Relaxed structures from a DFT study of V on Si's site at the 90° Shockley partial in Si (Fd-3m)

They can include metastable forms and reference structures, such as a clean host or a free molecule. Learned potentials proposed many of the starting structures, and made any amorphous part.

The defect in the dipole's cell (Si575V, net moment 1 μB), relaxed in r2SCAN:
576
Lattice="18.8602 -18.9094 0.0129 21.0645 18.9094 -0.0214 0 0 15.3992" pbc="T T T"
Si 21.824 -15.348 0.014
Si 21.736 -12.99 0.012
Si 17.282 -12.21 0.01
Si 23.921 -12.16 0.014
Si 10.545 -9.877 0.01
Si 17.259 -9.844 0.01
Si 23.901 -9.818 0.015
Si 19.487 -9.056 0.013
Si 19.521 -6.695 0.017
Si 26.134 -6.699 0.017
Si 8.261 -5.884 0.006
Si 15.071 -5.9 0.008
Si 21.75 -5.903 0.019
Si 28.343 -5.935 0.041
Si 15.171 -3.533 0.009
Si 21.858 -3.546 0.022
Si 3.677 -2.756 0.011
Si 17.447 -2.759 0.014
Si 24.093 -2.754 0.022
Si 17.746 -0.409 0.023
Si 24.327 -0.402 0.032
Si 1.074 0.396 0.011
Si 19.986 0.397 0.012
Si 20.261 2.747 0.017
Si 26.984 2.741 0.023
Si 7.338 2.792 0.001
Si 13.745 2.894 0.022
Si 29.323 3.387 0.018
Si 22.509 3.545 0.021
Si 15.955 3.601 0.014
Si 29.355 5.798 0.01
Si 16.018 5.936 0.013
Si 22.618 5.903 0.012
Si 31.598 6.626 -0.012
Si 18.228 6.709 0.008
Si 24.862 6.679 0.015
Si 24.894 9.046 0.004
Si 11.644 9.067 -0.006
Si 18.25 9.055 0.003
Si 13.852 9.823 0.021
Si 20.457 9.849 -0.002
Si 27.13 9.826 0.01
Si 13.832 12.156 0.047
Si 20.422 12.205 -0.012
Si 27.104 12.203 -0.004
Si 22.631 12.996 -0.011
Si 22.533 15.355 -0.02
Si 28.404 -3.593 0.064
Si 30.608 -2.864 0.138
Si 3.342 -0.397 0.07
Si 7.628 0.429 0.069
Si 26.562 0.417 0.088
Si 13.353 0.611 0.27
Si 31.069 -0.596 0.569
Si 11.137 0.616 1.258
Si 33.278 -0.598 1.609
Si 11.722 -3.425 1.807
Si 10.578 2.868 1.763
Si 16.309 -16.152 1.918
Si 18.513 -15.349 1.931
Si 18.416 -12.992 1.931
Si 25.023 -12.959 1.925
Si 13.89 -12.262 1.928
Si 20.625 -12.201 1.935
Si 13.891 -9.868 1.925
Si 20.596 -9.844 1.935
Si 27.188 -9.82 1.914
Si 16.132 -9.067 1.938
Si 29.406 -9.097 1.933
Si 9.432 -9.045 1.936
Si 22.805 -9.043 1.94
Si 29.407 -6.779 1.946
Si 16.168 -6.69 1.943
Si 22.835 -6.693 1.944
Si 9.437 -6.639 1.926
Si 18.416 -5.91 1.944
Si 25.05 -5.911 1.94
Si 11.689 -5.826 1.868
Si 4.833 -3.534 1.94
Si 33.74 -2.88 1.901
Si 20.773 -2.753 1.948
Si 14.061 -2.702 1.914
Si 37.673 0.395 1.861
Si 4.072 2.761 1.928
Si 16.97 2.751 1.944
Si 23.602 2.753 1.949
Si 32.721 3.374 1.909
Si 19.195 3.544 1.946
Si 6.223 3.608 1.904
Si 12.712 3.73 1.926
Si 32.714 5.79 1.909
Si 19.299 5.899 1.935
Si 25.979 5.891 1.945
Si 12.735 6.038 1.934
Si 14.952 6.735 1.937
Si 21.523 6.697 1.937
Si 8.341 6.768 1.866
Si 28.268 9.023 1.931
Si 14.957 9.062 1.941
Si 21.557 9.057 1.927
Si 17.154 9.847 1.926
Si 23.782 9.846 1.927
Si 17.119 12.19 1.915
Si 23.756 12.211 1.918
Si 19.309 12.991 1.911
Si 25.98 13.009 1.92
Si 19.203 15.342 1.891
Si 21.389 16.145 1.899
Si 21.056 18.502 1.895
Si 31.602 -6.02 2.012
Si 25.139 -3.56 1.95
Si 18.522 -3.547 1.951
Si 27.352 -2.788 1.979
Si 7.057 -2.705 1.952
Si 14.535 -0.373 2.017
Si 21.008 -0.398 1.96
Si 27.579 -0.43 1.989
Si 4.474 0.414 1.991
Si 16.756 0.397 1.974
Si 23.253 0.408 1.95
Si 30.371 2.631 2.016
Si 25.888 3.525 1.964
Si 28.251 6.62 1.951
Si 31.582 -3.699 2.062
Si 6.788 -0.339 2.103
Si 29.795 0.323 2.291
Si 11.237 -0.341 3.467
Si 34.251 0.334 3.613
Si 36.56 -0.417 3.747
Si 9.466 3.683 3.697
Si 15.062 -13.014 3.848
Si 26.089 -9.071 3.846
Si 12.777 -9.034 3.843
Si 12.795 -6.633 3.824
Si 34.816 -3.606 3.848
Si 10.661 -2.649 3.755
Si 1.085 0.402 3.82
Si 33.983 2.698 3.803
Si 13.685 2.784 3.835
Si 36.205 3.529 3.818
Si 9.449 6.008 3.768
Si 31.608 6.631 3.844
Si 18.24 9.036 3.847
Si 20.447 9.838 3.85
Si 27.152 9.859 3.85
Si 20.415 12.195 3.837
Si 27.148 12.252 3.841
Si 16.023 12.959 3.847
Si 22.621 12.987 3.838
Si 22.517 15.344 3.825
Si 18.107 16.147 3.817
Si 19.639 -16.147 3.856
Si 21.826 -15.344 3.864
Si 21.731 -12.993 3.86
Si 17.285 -12.216 3.855
Si 23.923 -12.195 3.859
Si 10.548 -9.873 3.857
Si 17.263 -9.851 3.858
Si 23.89 -9.852 3.861
Si 19.488 -9.062 3.861
Si 19.524 -6.702 3.864
Si 26.096 -6.744 3.862
Si 28.31 -6.041 3.865
Si 15.057 -5.872 3.867
Si 21.748 -5.905 3.868
Si 8.324 -5.804 3.86
Si 28.333 -3.734 3.878
Si 15.131 -3.495 3.876
Si 21.851 -3.55 3.87
Si 8.311 -3.388 3.851
Si 3.653 -2.765 3.853
Si 24.076 -2.758 3.871
Si 17.425 -2.745 3.879
Si 3.322 -0.405 3.855
Si 17.716 -0.395 3.947
Si 24.292 -0.403 3.876
Si 13.435 0.426 3.91
Si 19.981 0.4 3.918
Si 26.508 0.377 3.875
Si 26.984 2.706 3.903
Si 20.267 2.75 3.875
Si 7.292 2.893 3.856
Si 15.905 3.548 3.864
Si 22.515 3.549 3.875
Si 29.355 5.821 3.908
Si 15.996 5.898 3.86
Si 22.626 5.911 3.863
Si 18.21 6.685 3.858
Si 24.871 6.696 3.866
Si 11.642 6.771 3.857
Si 11.641 9.09 3.864
Si 24.909 9.069 3.854
Si 13.862 9.808 3.874
Si 13.85 12.128 3.897
Si 30.472 -2.881 3.995
Si 29.322 3.422 3.965
Si 7.7 0.603 4.121
Si 29.916 -0.631 4.494
Si 9.904 0.608 5.125
Si 27.734 -0.616 5.586
Si 10.443 2.852 5.631
Si 11.712 -3.434 5.741
Si 33.441 -0.426 5.653
Si 37.693 0.395 5.673
Si 8.355 6.747 5.719
Si 19.22 15.345 5.743
Si 21.097 18.511 5.723
Si 16.296 -16.155 5.769
Si 18.504 -15.358 5.781
Si 18.411 -12.998 5.784
Si 25.02 -12.944 5.798
Si 13.942 -12.207 5.774
Si 20.62 -12.208 5.787
Si 20.589 -9.852 5.789
Si 13.917 -9.831 5.766
Si 27.196 -9.829 5.766
Si 22.797 -9.059 5.786
Si 29.402 -9.066 5.799
Si 9.432 -9.047 5.784
Si 16.153 -9.048 5.781
Si 16.185 -6.681 5.782
Si 22.822 -6.713 5.793
Si 29.404 -6.745 5.809
Si 9.436 -6.646 5.782
Si 31.611 -6.012 5.827
Si 18.431 -5.905 5.789
Si 25.033 -5.942 5.788
Si 11.684 -5.832 5.763
Si 25.098 -3.606 5.796
Si 4.816 -3.549 5.772
Si 18.538 -3.547 5.792
Si 27.308 -2.896 5.787
Si 33.71 -2.793 5.754
Si 7.026 -2.707 5.766
Si 14.022 -2.696 5.825
Si 20.788 -2.75 5.798
Si 21.078 -0.401 5.826
Si 4.306 0.407 5.811
Si 23.323 0.404 5.828
Si 16.954 2.748 5.796
Si 4.073 2.772 5.778
Si 23.605 2.755 5.804
Si 19.188 3.54 5.795
Si 25.879 3.526 5.809
Si 32.862 3.508 5.765
Si 6.231 3.63 5.8
Si 12.656 3.586 5.761
Si 12.701 5.932 5.77
Si 19.295 5.899 5.786
Si 25.976 5.895 5.796
Si 32.786 5.881 5.763
Si 14.919 6.684 5.784
Si 21.522 6.692 5.787
Si 28.231 6.666 5.805
Si 14.945 9.019 5.79
Si 21.555 9.053 5.776
Si 28.259 9.051 5.783
Si 17.148 9.814 5.771
Si 23.779 9.841 5.777
Si 17.128 12.156 5.755
Si 23.749 12.205 5.765
Si 19.31 12.988 5.759
Si 25.972 12.995 5.764
Si 21.406 16.148 5.751
Si 31.589 -3.69 5.861
Si 6.519 -0.373 5.878
Si 16.592 0.406 5.87
Si 30.639 2.681 5.865
Si 14.268 -0.334 5.959
Si 31.263 0.375 6.09
Si 9.81 -0.372 7.311
Si 34.826 -3.637 7.646
Si 10.408 -2.681 7.597
Si 36.73 -0.41 7.634
Si 26.843 0.337 7.621
Si 34.526 0.373 7.555
Si 9.462 3.678 7.591
Si 9.44 6.001 7.647
Si 19.634 -16.149 7.71
Si 21.823 -15.348 7.715
Si 15.073 -12.996 7.706
Si 21.736 -12.99 7.713
Si 17.294 -12.202 7.712
Si 23.921 -12.161 7.715
Si 10.552 -9.863 7.71
Si 17.266 -9.836 7.712
Si 23.901 -9.819 7.714
Si 12.789 -9.051 7.694
Si 19.492 -9.05 7.715
Si 26.109 -9.037 7.692
Si 12.818 -6.666 7.675
Si 19.528 -6.69 7.72
Si 26.135 -6.698 7.71
Si 8.26 -5.883 7.706
Si 15.076 -5.895 7.709
Si 21.758 -5.898 7.721
Si 28.348 -5.934 7.732
Si 28.404 -3.592 7.734
Si 8.184 -3.509 7.695
Si 15.175 -3.529 7.712
Si 21.864 -3.539 7.725
Si 3.678 -2.755 7.713
Si 17.451 -2.756 7.719
Si 24.101 -2.747 7.719
Si 17.756 -0.407 7.735
Si 24.501 -0.409 7.695
Si 1.069 0.396 7.718
Si 20.003 0.397 7.733
Si 20.266 2.748 7.723
Si 27.048 2.702 7.695
Si 34.018 2.706 7.693
Si 7.336 2.793 7.701
Si 13.742 2.894 7.723
Si 29.353 3.437 7.734
Si 22.515 3.543 7.727
Si 36.226 3.548 7.689
Si 15.952 3.603 7.716
Si 29.369 5.833 7.713
Si 16.016 5.937 7.714
Si 22.62 5.903 7.715
Si 31.615 6.646 7.689
Si 11.643 6.748 7.692
Si 18.225 6.711 7.709
Si 24.864 6.68 7.719
Si 24.894 9.048 7.706
Si 11.642 9.074 7.702
Si 18.249 9.057 7.702
Si 13.859 9.805 7.712
Si 27.129 9.831 7.71
Si 20.456 9.852 7.699
Si 13.848 12.13 7.726
Si 20.422 12.207 7.689
Si 27.103 12.207 7.696
Si 16.032 12.937 7.67
Si 22.63 13 7.691
Si 22.533 15.358 7.683
Si 18.116 16.135 7.664
Si 30.62 -2.869 7.819
Si 3.339 -0.397 7.773
Si 7.623 0.429 7.768
Si 13.346 0.612 7.971
Si 31.171 -0.617 8.237
Si 11.131 0.616 8.959
Si 33.348 -0.618 9.302
Si 11.721 -3.424 9.507
Si 10.575 2.868 9.463
Si 16.315 -16.149 9.631
Si 18.517 -15.347 9.636
Si 18.42 -12.99 9.636
Si 25.024 -12.954 9.626
Si 13.9 -12.253 9.63
Si 20.628 -12.197 9.637
Si 13.897 -9.861 9.626
Si 20.601 -9.841 9.637
Si 27.191 -9.811 9.616
Si 16.137 -9.061 9.639
Si 29.403 -9.076 9.643
Si 9.433 -9.042 9.638
Si 22.81 -9.04 9.641
Si 16.174 -6.685 9.645
Si 22.845 -6.691 9.645
Si 9.437 -6.637 9.627
Si 18.423 -5.905 9.646
Si 25.063 -5.909 9.638
Si 11.689 -5.824 9.568
Si 25.144 -3.562 9.643
Si 4.832 -3.533 9.643
Si 33.772 -2.905 9.585
Si 14.06 -2.701 9.614
Si 23.386 0.389 9.627
Si 37.687 0.398 9.602
Si 23.635 2.743 9.64
Si 4.073 2.764 9.63
Si 16.968 2.754 9.645
Si 32.741 3.392 9.612
Si 19.194 3.547 9.645
Si 25.925 3.491 9.638
Si 6.224 3.612 9.605
Si 12.709 3.73 9.627
Si 32.725 5.804 9.61
Si 19.298 5.902 9.635
Si 25.994 5.869 9.632
Si 12.734 6.038 9.636
Si 14.95 6.735 9.638
Si 21.522 6.699 9.636
Si 8.342 6.774 9.568
Si 28.268 9.031 9.631
Si 14.957 9.062 9.643
Si 21.556 9.059 9.627
Si 17.155 9.846 9.626
Si 23.781 9.848 9.627
Si 17.12 12.188 9.616
Si 23.755 12.213 9.619
Si 19.31 12.99 9.614
Si 25.979 13.01 9.622
Si 19.208 15.341 9.6
Si 21.393 16.146 9.606
Si 21.066 18.504 9.617
Si 29.41 -6.748 9.653
Si 31.624 -6.056 9.684
Si 31.62 -3.749 9.716
Si 18.532 -3.541 9.654
Si 27.363 -2.8 9.661
Si 7.056 -2.705 9.653
Si 20.788 -2.748 9.65
Si 27.717 -0.466 9.672
Si 14.531 -0.373 9.716
Si 21.091 -0.399 9.653
Si 4.472 0.416 9.694
Si 16.749 0.4 9.674
Si 30.407 2.648 9.707
Si 28.254 6.633 9.652
Si 6.787 -0.338 9.804
Si 30.045 0.3 10.007
Si 11.234 -0.342 11.166
Si 34.192 0.306 11.358
Si 9.466 3.685 11.398
Si 12.777 -9.034 11.543
Si 26.115 -9.032 11.549
Si 12.795 -6.634 11.524
Si 10.66 -2.649 11.455
Si 36.526 -0.423 11.468
Si 1.093 0.407 11.535
Si 33.967 2.679 11.514
Si 13.685 2.783 11.533
Si 36.192 3.52 11.523
Si 9.449 6.01 11.468
Si 31.607 6.631 11.544
Si 18.238 9.038 11.549
Si 24.911 9.062 11.546
Si 20.413 12.195 11.54
Si 27.147 12.252 11.542
Si 16.023 12.953 11.549
Si 22.62 12.987 11.541
Si 22.516 15.343 11.531
Si 18.1 16.145 11.521
Si 19.645 -16.142 11.561
Si 21.832 -15.335 11.566
Si 15.055 -13.022 11.552
Si 21.74 -12.981 11.562
Si 17.281 -12.219 11.558
Si 23.934 -12.176 11.561
Si 10.549 -9.874 11.558
Si 17.262 -9.852 11.559
Si 23.91 -9.826 11.562
Si 19.49 -9.06 11.562
Si 19.53 -6.7 11.565
Si 26.139 -6.688 11.566
Si 15.057 -5.871 11.566
Si 21.758 -5.901 11.568
Si 28.361 -5.947 11.589
Si 8.324 -5.804 11.56
Si 28.424 -3.598 11.581
Si 34.811 -3.617 11.555
Si 15.132 -3.494 11.575
Si 21.867 -3.545 11.572
Si 8.31 -3.388 11.551
Si 3.652 -2.765 11.557
Si 24.102 -2.757 11.571
Si 30.658 -2.767 11.605
Si 17.427 -2.744 11.576
Si 3.327 -0.405 11.563
Si 17.728 -0.395 11.632
Si 24.402 -0.415 11.586
Si 13.431 0.425 11.607
Si 20 0.397 11.588
Si 26.668 0.362 11.61
Si 20.275 2.749 11.566
Si 27.019 2.71 11.593
Si 7.293 2.894 11.556
Si 22.525 3.543 11.558
Si 15.902 3.552 11.564
Si 29.359 5.821 11.6
Si 15.994 5.903 11.563
Si 22.63 5.906 11.555
Si 18.209 6.688 11.558
Si 24.877 6.686 11.551
Si 11.642 6.774 11.557
Si 11.641 9.094 11.564
Si 13.861 9.81 11.576
Si 20.446 9.839 11.551
Si 27.152 9.858 11.551
Si 13.848 12.131 11.6
Si 29.339 3.427 11.659
Si 7.702 0.604 11.821
V 29.17 -0.903 11.917
Si 9.905 0.608 12.825
Si 33.208 -0.464 13.341
Si 10.444 2.852 13.33
Si 11.712 -3.436 13.44
Si 33.689 -2.795 13.45
Si 37.672 0.389 13.379
Si 8.356 6.752 13.418
Si 19.208 15.345 13.449
Si 21.085 18.51 13.427
Si 16.289 -16.16 13.471
Si 18.499 -15.357 13.482
Si 18.411 -12.997 13.484
Si 25.023 -12.941 13.498
Si 13.914 -12.235 13.475
Si 20.622 -12.203 13.487
Si 13.904 -9.851 13.466
Si 20.596 -9.845 13.488
Si 27.197 -9.824 13.467
Si 9.43 -9.051 13.484
Si 16.142 -9.06 13.48
Si 29.399 -9.06 13.495
Si 22.807 -9.045 13.486
Si 16.179 -6.689 13.48
Si 22.84 -6.694 13.493
Si 29.408 -6.736 13.52
Si 9.435 -6.649 13.482
Si 31.609 -6.002 13.532
Si 18.426 -5.911 13.487
Si 25.058 -5.91 13.494
Si 11.682 -5.834 13.462
Si 4.817 -3.551 13.473
Si 18.536 -3.551 13.488
Si 25.147 -3.566 13.494
Si 20.788 -2.752 13.493
Si 27.368 -2.797 13.524
Si 7.027 -2.708 13.467
Si 14.021 -2.697 13.523
Si 21.073 -0.402 13.5
Si 4.315 0.409 13.513
Si 23.314 0.406 13.49
Si 30.571 2.545 13.54
Si 16.956 2.747 13.491
Si 4.077 2.774 13.478
Si 23.602 2.756 13.493
Si 32.796 3.441 13.465
Si 19.19 3.539 13.487
Si 25.875 3.527 13.492
Si 6.233 3.632 13.5
Si 12.658 3.584 13.459
Si 32.753 5.832 13.463
Si 12.703 5.929 13.467
Si 19.296 5.898 13.482
Si 25.974 5.894 13.485
Si 14.917 6.691 13.488
Si 21.524 6.689 13.48
Si 28.232 6.656 13.502
Si 14.94 9.03 13.498
Si 21.556 9.05 13.473
Si 28.259 9.044 13.483
Si 17.146 9.816 13.474
Si 23.781 9.835 13.472
Si 17.121 12.158 13.463
Si 23.751 12.2 13.463
Si 19.305 12.988 13.462
Si 25.972 12.994 13.465
Si 21.397 16.148 13.454
Si 31.56 -3.683 13.551
Si 6.524 -0.373 13.579
Si 30.857 0.13 13.644
Si 16.593 0.405 13.555
Si 27.652 -0.461 13.664
Si 14.269 -0.335 13.652
Si 9.814 -0.373 15.011
Si 34.409 0.341 15.203
Si 10.41 -2.681 15.296
Si 36.65 -0.415 15.311
Si 9.464 3.677 15.289
Si 9.441 6.001 15.344
Si 19.635 -16.15 15.406
Si 15.059 -13.01 15.402
Si 12.781 -9.061 15.392
Si 26.107 -9.037 15.393
Si 12.814 -6.673 15.373
Si 34.793 -3.63 15.358
Si 8.186 -3.51 15.394
Si 33.986 2.682 15.381
Si 36.199 3.534 15.383
Si 11.645 6.744 15.385
Si 16.021 12.945 15.377
Si 18.089 16.137 15.364
